Relaxed structures from a DFT study of gaseous WCl4(OH); name: tetrachloro(hydroxo)tungsten

They can include metastable forms and fragments. An ion may have rearranged or come apart. Learned potentials proposed many of the starting structures.

The cation of WCl4(OH) (4 Cl, 1 H, 1 O and 1 W atoms, charge +1, singlet), relaxed in ωB97X-D3(BJ):
7
pbc="F F F"
W -0.029 0.216 0.243
Cl -0.735 1.728 -1.197
Cl -1.495 -1.001 1.341
Cl -0.096 1.761 1.854
Cl 2.125 -0.047 0.64
O 0.063 -1.015 -1.077
H 0.167 -1.642 -1.804

The anion of WCl4(OH) (4 Cl, 1 H, 1 O and 1 W atoms, charge -1, triplet), relaxed in ωB97X-D3(BJ):
7
pbc="F F F"
W -0.216 0.193 0.171
Cl -1.94 1.345 -0.998
Cl -1.754 -0.994 1.407
Cl 0.686 2.177 0.916
Cl 1.602 -1.046 1.201
O 0.428 -0.555 -1.439
H 1.194 -1.119 -1.257
